Relaxed point defects in Ga3AsTe2Se (Cm)

Each is one defect in a periodic cell, named by the atoms that it adds and removes. Nearby atoms may have rearranged, and its site needn't be the most stable one. Unless it was free, the lattice is the bulk crystal's, which may come from another functional.

Zn in place of one Ga atom (As8Ga23Se8Te16Zn, charge +1), relaxed in r2SCAN+rVV10:
56
Lattice="1.0941 8.1309 -6.988 1.0941 -8.1309 -6.988 -13.3613 0 0.0498" pbc="T T T"
Ga -11.169 -0.022 -13.866
Se -8.903 -0.264 -13.283
Te 0.632 -0.032 -11.759
Te -6.023 -2.081 -11.709
Te -6.017 2.022 -11.724
Te -9.306 2.026 -10.369
Ga 1.481 -2.016 -10.265
Ga 1.447 2.038 -10.346
Ga -5.279 4.083 -10.264
Ga -5.19 -4.057 -10.196
Ga -5.26 -0.016 -10.225
Te -9.307 -2.038 -10.052
Te -2.657 -0.032 -10.143
Te -2.675 4.093 -10.145
Te -2.577 -4.066 -10.034
Zn -8.806 0.122 -8.625
Ga -8.782 3.885 -8.63
Ga -2.345 2.031 -8.525
Ga -2.169 -6.096 -8.368
Ga -8.841 -3.99 -8.355
Ga -2.2 -1.989 -8.404
Ga -2.218 6.06 -8.409
As 0.115 2.033 -8.271
As 0.314 -6.093 -8.065
As -6.376 -4.046 -8.062
As 0.292 -2.001 -8.124
As -6.421 0.006 -8.096
As -6.392 4.028 -8.087
As 0.279 6.075 -8.114
Ga 0.931 0.115 -7.018
Ga 0.904 3.958 -7.017
Ga -5.573 -6.088 -6.919
Ga -12.254 -4.021 -6.884
Ga -5.567 -1.99 -6.935
Ga -5.555 1.984 -6.936
Ga -5.6 6.086 -6.915
Se -10.071 0.801 -6.56
Se -10.066 3.254 -6.548
Se -3.277 2.059 -6.391
Se -3.304 -6.11 -6.322
Se -9.988 -3.773 -6.311
Se -3.295 -1.989 -6.338
Se -3.322 6.04 -6.346
Te -0.48 -4.047 -4.787
Te -7.119 -1.984 -4.738
Te -0.396 0.011 -4.713
Te -7.023 2.031 -4.681
Te -0.414 4.039 -4.72
Ga 0.344 -2.072 -3.279
Ga -6.289 -0.012 -3.216
Ga 0.382 2.032 -3.216
Te -10.416 -2.05 -3.006
Te -3.676 -0.002 -3.049
Te -10.385 2.029 -2.933
Ga -9.93 -0.029 -1.334
As -7.472 -0.007 -1.078

Zn in place of one Ga atom (As8Ga23Se8Te16Zn, atomic moments summing to 0.7 μB), relaxed in r2SCAN+rVV10:
56
Lattice="1.0941 8.1309 -6.988 1.0941 -8.1309 -6.988 -13.3613 0 0.0498" pbc="T T T"
Ga 2.175 -0.011 -13.94
Se -8.902 -0.122 -13.335
Te -6.008 -2.045 -11.715
Te 0.665 -0.01 -11.742
Te -6.017 2.022 -11.726
Ga 1.476 -2.038 -10.266
Ga 1.472 2.036 -10.279
Ga -5.262 4.07 -10.253
Ga -5.223 -4.062 -10.226
Ga -5.233 -0.003 -10.22
Te -9.304 2.031 -10.167
Te -2.611 -4.071 -10.084
Te -9.306 -2.041 -10.102
Te -2.625 -0.01 -10.12
Te -2.65 4.07 -10.112
Zn -8.89 0.013 -8.472
Ga -2.225 2.027 -8.464
Ga -8.868 3.998 -8.481
Ga -2.195 -6.096 -8.413
Ga -8.872 -4.01 -8.421
Ga -2.203 -2.017 -8.431
Ga -2.21 6.085 -8.431
As 0.232 2.032 -8.164
As 0.282 -6.098 -8.102
As -6.408 -4.047 -8.091
As 0.265 -2.03 -8.136
As -6.435 0 -8.116
As -6.416 4.044 -8.102
As 0.265 6.086 -8.118
Ga 1.081 -4.047 -6.956
Ga -5.566 -1.988 -6.969
Ga 1.043 0.015 -6.973
Ga -5.567 1.991 -6.97
Ga 1.049 4.036 -6.975
Ga -5.604 -6.088 -6.946
Ga -5.606 6.083 -6.944
Se -3.326 -6.107 -6.363
Se -9.997 -3.892 -6.351
Se -3.296 -2.039 -6.361
Se -10.039 0.226 -6.391
Se -3.294 2.055 -6.383
Se -10.008 3.818 -6.402
Se -3.326 6.09 -6.372
Te -0.445 -4.062 -4.76
Te -7.094 -2.011 -4.749
Te -0.43 -0.002 -4.732
Te -7.059 2.03 -4.725
Te -0.431 4.053 -4.748
Ga 0.35 -2.045 -3.272
Ga 0.357 2.033 -3.26
Ga -6.32 -0.003 -3.24
Te -10.402 -2.038 -3.083
Te -3.711 0 -3.095
Te -10.399 2.036 -3.033
Ga -9.963 -0.015 -1.417
As -7.505 -0.006 -1.105

Zn in place of one Ga atom (As16Ga47Se16Te32Zn, charge -1), relaxed in r2SCAN+rVV10:
112
Lattice="14.4554 0 -7.0378 0 16.2618 0 12.2672 8.1309 6.9382" pbc="T T T"
Ga 14.456 4.064 -7.018
Ga 14.462 8.13 -7.03
Ga 14.457 12.192 -7.015
Ga 14.448 16.259 -7.014
Te 12.92 4.053 -4.829
Te 12.943 8.116 -4.826
Te 12.921 12.178 -4.825
Te 12.939 16.244 -4.809
Ga 20.387 8.114 -3.359
Ga 20.382 12.187 -3.353
Ga 20.384 20.306 -3.355
Ga 7.029 4.057 -3.316
Ga 13.714 6.078 -3.341
Ga 7.027 8.112 -3.32
Ga 13.718 10.154 -3.34
Ga 7.029 12.167 -3.32
Ga 13.74 14.205 -3.328
Ga 7.032 16.242 -3.312
Ga 20.392 16.244 -3.316
Ga 13.739 18.292 -3.333
Te 9.638 4.065 -3.161
Te 16.32 6.1 -3.183
Te 9.64 8.128 -3.168
Te 16.324 10.159 -3.181
Te 9.639 12.192 -3.162
Te 16.318 14.234 -3.169
Te 9.641 16.259 -3.156
Te 16.317 18.289 -3.173
Ga 3.379 4.081 -1.475
Ga 10.069 6.099 -1.5
Ga 3.386 8.129 -1.492
Ga 16.736 8.127 -1.525
Ga 10.069 10.158 -1.5
Ga 23.43 10.167 -1.55
Ga 3.376 12.174 -1.47
Ga 16.735 12.226 -1.534
Ga 10.077 14.221 -1.493
Ga 23.441 14.234 -1.548
Ga 3.382 16.256 -1.469
Zn 16.683 16.262 -1.475
Ga 10.078 18.296 -1.494
Ga 23.438 18.284 -1.544
Ga 16.735 20.294 -1.536
Ga 23.43 22.35 -1.548
As 5.853 4.061 -1.173
As 12.535 6.093 -1.198
As 5.855 8.127 -1.177
As 19.209 8.125 -1.218
As 12.535 10.162 -1.199
As 5.851 12.19 -1.178
As 19.213 12.214 -1.212
As 12.539 14.239 -1.194
As 5.853 16.256 -1.172
As 19.17 16.255 -1.228
As 12.54 18.279 -1.199
As 19.212 20.297 -1.215
Ga 20.038 10.173 -0.076
Ga 20.069 14.277 -0.09
Ga 20.067 18.237 -0.089
Ga 20.038 22.34 -0.078
Ga 6.682 6.095 -0.018
Ga 13.362 8.129 -0.044
Ga 6.683 10.162 -0.018
Ga 13.363 12.206 -0.047
Ga 6.675 14.222 -0.008
Ga 13.394 16.263 -0.001
Ga 6.675 18.291 -0.005
Ga 13.363 20.313 -0.047
Se 22.316 10.195 0.516
Se 15.636 12.201 0.545
Se 22.344 14.253 0.522
Se 22.34 18.357 0.524
Se 15.637 20.4 0.542
Se 22.314 22.411 0.516
Se 2.281 4.098 0.595
Se 8.96 6.141 0.569
Se 2.287 8.174 0.583
Se 15.636 8.17 0.55
Se 8.961 10.202 0.57
Se 2.281 12.254 0.601
Se 8.956 14.265 0.57
Se 2.275 16.306 0.598
Se 15.611 16.301 0.624
Se 8.957 18.342 0.569
Te 18.522 10.145 2.136
Te 18.531 14.212 2.122
Te 18.525 18.27 2.122
Te 18.52 22.338 2.134
Te 5.161 6.079 2.186
Te 11.838 8.112 2.162
Te 5.163 10.147 2.187
Te 11.843 12.181 2.163
Te 5.159 14.221 2.196
Te 11.803 16.243 2.168
Te 5.157 18.266 2.199
Te 11.841 20.307 2.161
Ga 12.622 14.224 3.644
Ga 12.619 18.266 3.643
Ga 12.617 10.148 3.651
Ga 12.616 22.341 3.651
Te 8.541 8.128 3.828
Te 15.225 10.162 3.806
Te 8.541 12.196 3.824
Te 15.234 14.223 3.781
Te 8.551 16.26 3.825
Te 15.232 18.296 3.782
Te 8.542 20.321 3.825
Te 15.224 22.353 3.805
As 11.443 10.16 5.793
As 11.454 14.224 5.788
As 11.453 18.293 5.788
As 11.443 22.354 5.793

Si in place of one As atom (As7Ga24Se8SiTe16, charge +1), relaxed in r2SCAN+rVV10:
56
Lattice="1.0941 8.1309 -6.988 1.0941 -8.1309 -6.988 -13.3613 0 0.0498" pbc="T T T"
Ga -11.173 0.036 -13.87
Se -8.915 0.389 -13.293
Te -6.015 -2.028 -11.757
Te 0.62 0.015 -11.763
Te -6.007 2.078 -11.728
Te -9.3 -2.021 -10.361
Ga -5.29 -4.075 -10.274
Ga 1.43 -2.034 -10.334
Ga 1.451 1.994 -10.255
Te -2.682 -4.091 -10.153
Ga -5.307 0.011 -10.215
Ga -5.196 4.051 -10.195
Te -2.677 0.025 -10.141
Te -9.32 2.012 -10.017
Te -2.576 4.056 -10.028
Ga -8.74 -3.919 -8.635
Ga -8.674 -0.141 -8.595
Ga -2.384 -2.029 -8.519
Ga -2.242 -6.062 -8.428
Ga -2.233 1.979 -8.395
Ga -2.179 6.096 -8.368
As 0.091 -2.043 -8.269
Ga -8.81 4.01 -8.322
As 0.254 -6.08 -8.123
As -6.366 -4.034 -8.082
Si -6.355 -0.017 -8.078
As 0.267 1.997 -8.118
As -6.359 4.042 -8.051
As 0.315 6.092 -8.055
Ga 0.898 -3.968 -7.028
Ga 0.904 -0.118 -7.027
Ga -5.583 1.955 -6.958
Ga -5.59 -6.088 -6.924
Ga -5.56 -1.955 -6.947
Ga -12.259 4.019 -6.885
Ga -5.571 6.091 -6.932
Se -10.064 -3.277 -6.57
Se -10.077 -0.816 -6.569
Se -3.314 -6.058 -6.352
Se -3.276 -2.107 -6.373
Se -3.305 2.042 -6.326
Se -9.999 3.716 -6.306
Se -3.305 6.132 -6.32
Te -0.476 4.047 -4.778
Te -0.39 -4.055 -4.708
Te -7.013 -2.047 -4.677
Te -0.4 -0.02 -4.715
Te -7.105 1.983 -4.733
Ga 0.341 2.069 -3.273
Ga 0.379 -2.031 -3.205
Ga -6.294 0.008 -3.225
Te -3.678 -0.012 -3.062
Te -10.417 2.047 -3.038
Te -10.392 -2.028 -2.904
Ga -9.917 0.058 -1.328
As -7.464 0.009 -1.082

Si in place of one As atom (As15Ga48Se16SiTe32, charge -1), relaxed in r2SCAN+rVV10:
112
Lattice="14.4554 0 -7.0378 0 16.2618 0 12.2672 8.1309 6.9382" pbc="T T T"
Ga 14.461 4.072 -7.021
Ga 14.461 8.132 -7.024
Ga 14.463 12.191 -7.021
Ga 14.46 16.262 -7.022
Te 12.931 4.048 -4.822
Te 12.929 8.114 -4.823
Te 12.931 12.18 -4.824
Te 12.939 16.244 -4.82
Ga 20.389 8.118 -3.357
Ga 7.025 4.062 -3.308
Ga 13.716 6.084 -3.336
Ga 7.019 8.114 -3.319
Ga 13.715 10.15 -3.336
Ga 7.024 12.165 -3.309
Ga 20.374 12.195 -3.342
Ga 13.724 14.21 -3.328
Ga 7.026 16.245 -3.304
Ga 20.346 16.249 -3.285
Ga 13.722 18.283 -3.328
Ga 20.373 20.304 -3.346
Te 9.637 4.065 -3.161
Te 16.321 6.096 -3.179
Te 9.636 8.128 -3.171
Te 16.321 10.167 -3.176
Te 9.636 12.192 -3.16
Te 16.313 14.246 -3.155
Te 9.637 16.259 -3.158
Te 16.312 18.275 -3.158
Ga 3.389 4.074 -1.47
Ga 10.068 6.103 -1.501
Ga 3.394 8.13 -1.477
Ga 16.751 8.13 -1.518
Ga 10.067 10.155 -1.501
Ga 23.425 10.171 -1.543
Ga 3.389 12.184 -1.467
Ga 16.764 12.211 -1.514
Ga 10.063 14.22 -1.495
Ga 23.42 14.25 -1.531
Ga 3.388 16.258 -1.463
Ga 10.063 18.299 -1.496
Ga 23.423 18.271 -1.528
Ga 16.764 20.312 -1.518
Ga 23.425 22.347 -1.544
Ga 16.828 16.263 -1.45
As 5.858 4.064 -1.164
As 12.537 6.097 -1.192
As 5.862 8.131 -1.164
As 19.218 8.13 -1.212
As 12.537 10.163 -1.192
As 5.858 12.198 -1.164
As 19.227 12.208 -1.187
As 12.528 14.229 -1.194
As 5.857 16.261 -1.159
Si 19.215 16.259 -1.197
As 12.528 18.294 -1.194
As 19.226 20.314 -1.191
Ga 20.044 10.169 -0.068
Ga 20.058 14.312 -0.097
Ga 20.061 18.212 -0.1
Ga 20.044 22.353 -0.069
Ga 6.684 6.098 -0.005
Ga 13.368 8.132 -0.035
Ga 6.683 10.167 -0.005
Ga 13.368 12.201 -0.036
Ga 6.68 14.225 0.005
Ga 13.351 16.263 -0.028
Ga 6.681 18.3 0.004
Ga 13.368 20.324 -0.036
Se 22.323 10.173 0.527
Se 22.339 14.202 0.541
Se 22.34 18.386 0.541
Se 22.323 22.414 0.527
Se 2.285 4.091 0.601
Se 8.967 6.13 0.573
Se 2.287 8.164 0.594
Se 15.646 8.164 0.555
Se 8.967 10.198 0.573
Se 2.286 12.24 0.604
Se 15.643 12.223 0.554
Se 8.965 14.264 0.577
Se 2.282 16.295 0.606
Se 15.607 16.294 0.567
Se 8.965 18.326 0.576
Se 15.644 20.364 0.551
Te 18.521 10.144 2.143
Te 18.536 14.201 2.138
Te 18.537 18.282 2.138
Te 18.521 22.341 2.142
Te 5.157 6.083 2.193
Te 11.836 8.115 2.166
Te 5.158 10.15 2.195
Te 11.836 12.179 2.164
Te 5.171 14.218 2.184
Te 11.817 16.245 2.168
Te 5.169 18.274 2.183
Te 11.837 20.313 2.164
Ga 12.618 10.151 3.657
Ga 12.617 14.22 3.654
Ga 12.618 18.277 3.653
Ga 12.619 22.345 3.657
Te 8.546 8.128 3.835
Te 15.228 10.162 3.805
Te 8.536 12.202 3.839
Te 15.227 14.228 3.792
Te 8.526 16.261 3.834
Te 15.228 18.292 3.792
Te 8.534 20.314 3.838
Te 15.228 22.355 3.805
As 11.442 10.166 5.799
As 11.442 14.23 5.794
As 11.444 18.293 5.794
As 11.441 22.357 5.798

Mn in place of one Ga atom (As8Ga23MnSe8Te16, charge +2, atomic moments summing to 3.7 μB), relaxed in r2SCAN+rVV10:
56
Lattice="1.0941 8.1309 -6.988 1.0941 -8.1309 -6.988 -13.3613 0 0.0498" pbc="T T T"
Mn 2.138 0.003 -13.939
Se -8.927 -0.033 -13.46
Te -6.021 -2.021 -11.719
Te 0.691 -0.005 -11.69
Te -6.026 2.013 -11.721
Ga -5.235 -4.069 -10.245
Ga 1.436 -2.046 -10.237
Ga -5.227 0 -10.226
Ga 1.434 2.042 -10.238
Ga -5.233 4.063 -10.249
Te -2.622 -4.053 -10.102
Te -9.313 -2.031 -10.082
Te -2.614 0.003 -10.128
Te -9.315 2.021 -10.084
Te -2.619 4.055 -10.103
Ga -2.164 -2.021 -8.452
Ga -2.163 2.024 -8.451
Ga -8.877 4.065 -8.452
Ga -2.192 -6.083 -8.442
Ga -8.88 -4.072 -8.444
Ga -8.9 -0.002 -8.418
Ga -2.191 6.087 -8.443
As 0.275 -6.076 -8.119
As -6.417 -4.065 -8.114
As 0.29 -2.031 -8.091
As -6.437 -0.004 -8.11
As 0.291 2.03 -8.091
As -6.414 4.055 -8.117
As 0.276 6.078 -8.115
Ga -5.63 -6.1 -6.955
Ga -5.621 -2.03 -6.954
Ga -5.62 2.022 -6.954
Ga -5.627 6.089 -6.955
Ga -12.266 -4.062 -6.89
Ga -12.255 0.001 -6.882
Ga -12.264 4.06 -6.889
Se -3.336 -6.059 -6.381
Se -9.976 -4.195 -6.367
Se -3.323 -1.963 -6.391
Se -3.322 1.99 -6.389
Se -9.972 4.206 -6.371
Se -3.333 6.081 -6.381
Se -9.975 0.013 -6.333
Te -0.418 4.066 -4.751
Te -0.421 -4.069 -4.75
Te -7.101 -2.035 -4.734
Te -0.42 -0.005 -4.746
Te -7.1 2.027 -4.733
Ga 0.353 -2.035 -3.262
Ga -6.297 -0.004 -3.266
Ga 0.35 2.029 -3.263
Te -10.394 -2.066 -3.164
Te -10.396 2.051 -3.151
Te -3.687 0.002 -3.095
Ga -9.939 -0.013 -1.558
As -7.497 -0.007 -1.142

Mn in place of one Ga atom (As8Ga23MnSe8Te16, atomic moments summing to 3.8 μB), loosely relaxed in r2SCAN+rVV10:
56
Lattice="1.0941 8.1309 -6.988 1.0941 -8.1309 -6.988 -13.3613 0 0.0498" pbc="T T T"
Mn -11.119 0.004 -13.901
Se -8.838 0.023 -13.359
Te -6.01 -2.021 -11.732
Te 0.69 -0.005 -11.695
Te -6.007 2.02 -11.728
Ga -5.242 -4.061 -10.254
Ga -5.236 4.06 -10.251
Ga 1.438 -2.031 -10.243
Ga -5.209 0.001 -10.241
Ga 1.434 2.025 -10.242
Te -2.638 -4.063 -10.122
Te -9.308 -2.041 -10.061
Te -2.602 -0.006 -10.123
Te -9.313 2.035 -10.058
Te -2.632 4.056 -10.12
Ga -2.21 -6.094 -8.459
Ga -2.207 6.089 -8.457
Ga -8.876 -4.082 -8.426
Ga -2.202 -2.035 -8.449
Ga -8.874 0 -8.414
Ga -2.201 2.031 -8.45
Ga -8.878 4.077 -8.421
As 0.241 -6.116 -8.128
As -6.416 -4.068 -8.112
As 0.263 -2.039 -8.108
As -6.41 -0.002 -8.111
As 0.263 2.034 -8.105
As -6.415 4.065 -8.111
As 0.241 6.117 -8.121
Ga -5.589 -6.096 -6.958
Ga 1.068 -4.089 -6.969
Ga -5.588 -2.033 -6.96
Ga 1.088 -0.002 -6.956
Ga -5.588 2.034 -6.96
Ga 1.067 4.086 -6.965
Ga -5.586 6.095 -6.958
Se -3.315 -6.095 -6.39
Se -10.004 -4.17 -6.364
Se -3.313 -2.026 -6.386
Se -3.313 2.031 -6.387
Se -10.006 4.175 -6.359
Se -3.313 6.099 -6.388
Se -9.991 -0.003 -6.349
Te -0.422 -4.083 -4.75
Te -7.105 -2.045 -4.751
Te -0.417 -0.006 -4.755
Te -7.106 2.035 -4.751
Te -0.424 4.073 -4.747
Ga 0.33 -2.045 -3.263
Ga -6.315 -0.002 -3.283
Ga 0.334 2.036 -3.267
Te -10.412 -2.038 -3.109
Te -3.72 -0.006 -3.136
Te -10.41 2.028 -3.115
Ga -9.922 -0.002 -1.475
As -7.473 -0.003 -1.139

Mn in place of one Ga atom (As8Ga23MnSe8Te16, charge -2, atomic moments summing to 3.9 μB), loosely relaxed in r2SCAN+rVV10:
56
Lattice="1.0941 8.1309 -6.988 1.0941 -8.1309 -6.988 -13.3613 0 0.0498" pbc="T T T"
Se -8.863 0.005 -13.344
Te -6.048 -2.055 -11.815
Te 0.696 -0.004 -11.762
Te -6.042 2.033 -11.821
Ga -5.254 -4.022 -10.315
Ga 1.437 -2.028 -10.252
Mn -5.228 -0.009 -10.33
Ga 1.435 2.028 -10.254
Ga -5.255 4.01 -10.325
Te -2.628 -4.052 -10.081
Te -2.554 0.002 -10.058
Te -2.629 4.058 -10.078
Te -9.316 -2.016 -10.042
Te -9.318 2.008 -10.044
Ga -2.213 -6.079 -8.434
Ga -8.848 -4.061 -8.408
Ga -2.219 -2.012 -8.417
Ga -2.219 2.021 -8.418
Ga -8.848 4.057 -8.41
Ga -2.214 6.086 -8.429
Ga -8.847 -0.001 -8.334
As 0.257 -6.091 -8.113
As -6.394 -4.037 -8.137
As 0.252 -2.045 -8.109
As -6.409 -0.004 -8.139
As 0.254 2.042 -8.109
As -6.393 4.029 -8.145
As 0.257 6.092 -8.111
Ga -5.612 -6.07 -6.979
Ga -5.622 -1.992 -6.962
Ga 1.079 0 -6.987
Ga -5.625 1.991 -6.962
Ga -5.617 6.061 -6.977
Ga -12.259 -4.06 -6.93
Ga -12.264 4.062 -6.93
Se -3.327 -6.101 -6.377
Se -3.337 -2.051 -6.353
Se -3.34 2.069 -6.356
Se -9.988 4.082 -6.355
Se -3.332 6.123 -6.375
Se -9.984 -4.081 -6.35
Se -10.02 -0.001 -6.304
Te -0.412 -4.067 -4.757
Te -0.414 4.062 -4.752
Te -7.107 -2.028 -4.729
Te -0.421 -0.001 -4.748
Te -7.108 2.02 -4.725
Ga 0.339 -2.034 -3.266
Ga -6.331 -0.004 -3.277
Ga 0.346 2.036 -3.264
Te -10.414 -2.041 -3.081
Te -3.721 -0.002 -3.098
Te -10.406 2.032 -3.083
Ga -9.931 -0.002 -1.429
As -7.482 -0.007 -1.134
Ga -13.331 0.003 0.046

Mn in place of one Ga atom (As8Ga23MnSe8Te16, charge -1, atomic moments summing to 4.4 μB), loosely relaxed in r2SCAN+rVV10:
56
Lattice="1.0941 8.1309 -6.988 1.0941 -8.1309 -6.988 -13.3613 0 0.0498" pbc="T T T"
Ga -11.165 0 -13.906
Se -8.884 0.002 -13.363
Te -6.039 -2.101 -11.804
Te 0.683 -0.004 -11.752
Te -6.042 2.094 -11.808
Ga -5.241 -4.044 -10.28
Ga 1.445 -2.031 -10.25
Mn -5.208 -0.001 -10.336
Ga 1.442 2.029 -10.251
Ga -5.242 4.04 -10.284
Te -2.627 -4.059 -10.087
Te -9.312 -2.016 -10.055
Te -2.538 -0.002 -10.061
Te -9.316 2.009 -10.054
Te -2.628 4.053 -10.086
Ga -2.21 -6.094 -8.437
Ga -8.865 -4.062 -8.42
Ga -2.214 -2.014 -8.417
Ga -2.215 2.014 -8.416
Ga -8.866 4.063 -8.422
Ga -2.21 6.093 -8.437
Ga -8.854 0 -8.347
As 0.261 -6.101 -8.12
As -6.404 -4.041 -8.137
As 0.261 -2.041 -8.112
As -6.41 -0.001 -8.136
As 0.26 2.038 -8.111
As -6.404 4.038 -8.139
As 0.261 6.097 -8.121
Ga -5.613 -6.067 -6.967
Ga -5.621 -1.992 -6.956
Ga 1.074 0.001 -6.968
Ga -5.62 1.993 -6.955
Ga -5.614 6.066 -6.967
Ga -12.263 -4.066 -6.923
Ga -12.263 4.066 -6.923
Se -3.33 -6.109 -6.383
Se -9.989 -4.095 -6.358
Se -3.339 -2.062 -6.36
Se -3.339 2.068 -6.358
Se -9.988 4.101 -6.36
Se -3.331 6.114 -6.384
Se -10.023 0.002 -6.316
Te -0.418 -4.069 -4.755
Te -0.418 4.063 -4.754
Te -7.101 -2.023 -4.723
Te -0.433 -0.002 -4.747
Te -7.102 2.018 -4.722
Ga 0.352 -2.034 -3.267
Ga -6.323 -0.001 -3.254
Ga 0.352 2.034 -3.266
Te -10.402 -2.043 -3.105
Te -3.713 -0.003 -3.113
Te -10.402 2.039 -3.104
Ga -9.956 0 -1.449
As -7.5 -0.002 -1.121

Mn in place of one Ga atom (As8Ga23MnSe8Te16, charge +1, atomic moments summing to 3.1 μB), loosely relaxed in r2SCAN+rVV10:
56
Lattice="1.0941 8.1309 -6.988 1.0941 -8.1309 -6.988 -13.3613 0 0.0498" pbc="T T T"
Mn -11.112 0.008 -13.889
Se -8.788 -0.067 -13.372
Te -6.007 -2.038 -11.718
Te 0.701 0.01 -11.695
Te -6.019 2.006 -11.725
Ga -5.224 -4.072 -10.241
Ga 1.444 -2.017 -10.234
Ga -5.213 -0.01 -10.23
Ga 1.446 2.027 -10.23
Ga -5.228 4.043 -10.249
Te -2.618 -4.042 -10.123
Te -9.301 -2.043 -10.057
Te -2.597 -0.001 -10.098
Te -9.296 2.023 -10.067
Te -2.62 4.061 -10.118
Ga -2.172 -6.069 -8.463
Ga -2.179 6.09 -8.463
Ga -8.868 -4.089 -8.433
Ga -2.168 -2.034 -8.436
Ga -8.876 -0.005 -8.409
Ga -2.177 2.043 -8.442
Ga -8.872 4.077 -8.45
As 0.266 -6.078 -8.123
As -6.405 -4.077 -8.107
As 0.292 -2.031 -8.089
As -6.41 -0.012 -8.105
As 0.284 2.041 -8.09
As -6.412 4.05 -8.116
As 0.265 6.092 -8.12
Ga -5.611 -6.122 -6.955
Ga -5.595 2.022 -6.953
Ga 1.091 4.083 -6.959
Ga -5.609 6.076 -6.954
Ga -12.271 -4.074 -6.904
Ga -5.598 -2.044 -6.942
Ga -12.255 0.007 -6.897
Se -3.316 -6.047 -6.4
Se -9.98 -4.183 -6.366
Se -3.311 -2.021 -6.374
Se -3.313 2.064 -6.378
Se -9.976 4.182 -6.372
Se -3.318 6.173 -6.399
Se -9.975 0.015 -6.338
Te -0.408 4.094 -4.752
Te -0.413 -4.085 -4.744
Te -7.096 -2.05 -4.73
Te -0.401 -0.003 -4.749
Te -7.085 2.029 -4.738
Ga 0.34 -2.045 -3.26
Ga -6.281 -0.008 -3.28
Ga 0.332 2.048 -3.263
Te -10.401 -2.04 -3.141
Te -3.685 0.015 -3.121
Te -10.41 2.028 -3.123
Ga -9.913 -0.015 -1.507
As -7.466 -0.02 -1.155

Mn in place of one Ga atom (As8Ga23MnSe8Te16, charge +4, atomic moments summing to 2.4 μB), loosely relaxed in r2SCAN+rVV10:
56
Lattice="1.0941 8.1309 -6.988 1.0941 -8.1309 -6.988 -13.3613 0 0.0498" pbc="T T T"
Ga 2.157 -0.005 -13.969
Se -8.909 0.014 -13.337
Te -6.047 -2.042 -11.724
Te 0.661 -0.004 -11.741
Te -6.042 2.023 -11.717
Ga 1.45 -2.027 -10.271
Ga -5.225 -0.009 -10.274
Ga 1.434 2.035 -10.282
Ga -5.253 4.069 -10.256
Ga -5.249 -4.075 -10.247
Te -2.599 -0.005 -10.175
Te -2.634 -4.064 -10.101
Te -9.291 2.061 -10.062
Te -2.639 4.074 -10.125
Te -9.279 -2.079 -10.027
Ga -2.186 -2.021 -8.486
Mn -8.859 0.007 -8.478
Ga -2.198 2.03 -8.513
Ga -2.189 -6.097 -8.444
Ga -8.85 4.095 -8.379
Ga -2.195 6.087 -8.444
Ga -8.841 -4.12 -8.345
As 0.27 -6.095 -8.127
As -6.381 -4.092 -8.088
As 0.278 -2.055 -8.132
As -6.394 -0.011 -8.128
As 0.258 2.055 -8.146
As -6.394 4.067 -8.102
As 0.266 6.09 -8.128
Ga 0.984 0.009 -7.001
Ga -5.588 -6.12 -6.914
Ga 1.056 -4.084 -6.938
Ga -5.629 -2.055 -6.926
Ga -5.632 2.039 -6.934
Ga 1.05 4.075 -6.949
Ga -5.602 6.092 -6.924
Se -10.011 0.134 -6.494
Se -3.296 -6.09 -6.361
Se -3.318 -1.852 -6.406
Se -3.313 1.916 -6.418
Se -3.31 6.054 -6.362
Se -10.016 -4.048 -6.297
Se -10.016 4.001 -6.328
Te -0.467 -4.058 -4.749
Te -7.135 -2.025 -4.733
Te -0.419 0.008 -4.741
Te -7.123 2.017 -4.726
Te -0.446 4.058 -4.739
Ga 0.357 -2.037 -3.268
Ga -6.307 -0.009 -3.255
Ga 0.373 2.04 -3.259
Te -10.39 -2.039 -3.08
Te -3.698 -0.004 -3.103
Te -10.374 2.035 -3.075
Ga -9.933 -0.007 -1.432
As -7.479 -0.009 -1.109

Co in place of one Ga atom (As8CoGa23Se8Te16, atomic moments summing to 1.9 μB), loosely relaxed in r2SCAN+rVV10:
56
Lattice="1.0941 8.1309 -6.988 1.0941 -8.1309 -6.988 -13.3613 0 0.0498" pbc="T T T"
Se -9.004 0.019 -13.402
Te 0.749 -0.004 -11.788
Te -5.992 -2.026 -11.727
Te -5.993 2.017 -11.726
Ga 1.433 -2.002 -10.263
Ga 1.432 1.998 -10.262
Ga -5.229 -4.069 -10.245
Ga -5.197 -0.002 -10.236
Ga -5.227 4.065 -10.246
Te -2.625 -4.057 -10.104
Te -9.312 -2.042 -10.07
Te -2.592 -0.002 -10.122
Te -9.313 2.038 -10.063
Te -2.623 4.047 -10.105
Ga -2.204 -6.1 -8.443
Ga -8.871 -4.078 -8.435
Ga -2.182 -2.028 -8.44
Ga -8.864 -0.001 -8.428
Ga -2.179 2.027 -8.438
Ga -8.871 4.077 -8.429
Ga -2.201 6.093 -8.442
As 0.251 -6.178 -8.098
As -6.411 -4.074 -8.107
As 0.285 -2.052 -8.11
As -6.399 -0.003 -8.106
As 0.287 2.047 -8.108
As -6.409 4.069 -8.107
As 0.25 6.18 -8.091
Ga -5.588 -6.107 -6.963
Ga 1.064 -4.118 -6.973
Ga -5.581 -2.036 -6.956
Ga -5.579 2.035 -6.957
Ga 1.063 4.117 -6.971
Ga -5.585 6.105 -6.963
Ga -12.265 -0.001 -6.911
Se -3.318 -6.103 -6.377
Se -10.003 -4.203 -6.374
Se -3.307 -2.029 -6.384
Se -9.98 -0.001 -6.361
Se -3.305 2.032 -6.383
Se -10.005 4.21 -6.369
Se -3.316 6.106 -6.377
Te -7.106 -2.046 -4.751
Te -0.418 -0.006 -4.76
Te -7.103 2.037 -4.751
Te -0.404 -4.081 -4.739
Te -0.403 4.073 -4.737
Ga -6.335 -0.002 -3.269
Ga 0.324 -2.03 -3.243
Ga 0.329 2.022 -3.248
Te -10.416 -2.04 -3.113
Te -3.728 -0.006 -3.121
Te -10.411 2.036 -3.12
Ga -9.974 -0.001 -1.463
As -7.519 -0.003 -1.133
Co -0.032 0.005 -0.012
